Relaxed structures from a DFT study of a free-standing (001) film of 6 cation layers cut from monoclinic (P21/c) ZrO2; at +1.5% biaxial strain, bare

They can include metastable forms, forms that only their symmetry keeps from distorting, and reference structures, such as a clean host or a free molecule. Many lattices were held, and may come from another functional. Learned potentials proposed many of the starting structures, and made any amorphous part.

A bulk crystal (ZrO2), relaxed in r2SCAN+rVV10 with the lattice of the film's plane held:
{"group": "P2_1/c", "cell": {"a": 5.207, "b": 5.312, "c": 5.228, "beta": 99.74}, "sites": [["O", "4e", 0.0737, 0.1539, 0.8316], ["O", "4e", 0.4514, 0.7417, 0.9813], ["Zr", "4e", 0.2755, 0.0416, 0.2092]]}

A film (24 O and 12 Zr atoms), relaxed in r2SCAN+rVV10:
36
Lattice="5.2067 0 0 0 5.3121 0 0 0 29.1" pbc="T T F"
O 4.128 1.586 6.994
O 1.278 4.314 7.34
Zr 2.886 0.315 7.888
Zr 0.096 2.905 8.108
O 1.607 1.639 8.598
O 3.702 4.027 8.998
O 3.977 1.257 9.566
O 0.804 3.6 10.069
Zr 2.483 2.417 10.459
Zr 4.793 5.068 10.799
O 1.253 0.948 11.182
O 3.202 3.968 11.739
O 3.599 1.386 12.12
O 0.335 4.39 12.711
Zr 2.042 0.246 13.052
Zr 4.325 2.898 13.438
O 0.822 1.737 13.772
O 2.749 4.021 14.383
O 3.166 1.294 14.718
O 5.093 3.578 15.328
Zr 1.589 2.416 15.663
Zr 3.872 5.069 16.048
O 0.372 0.925 16.389
O 2.314 3.93 16.98
O 2.712 1.348 17.361
O 4.66 4.369 17.919
Zr 1.121 0.248 18.3
Zr 3.431 2.899 18.642
O 5.11 1.718 19.03
O 1.937 4.061 19.534
O 2.211 1.29 20.102
O 4.306 3.678 20.503
Zr 0.609 2.411 20.993
Zr 3.026 5.002 21.212
O 4.635 1.002 21.76
O 1.785 3.731 22.106
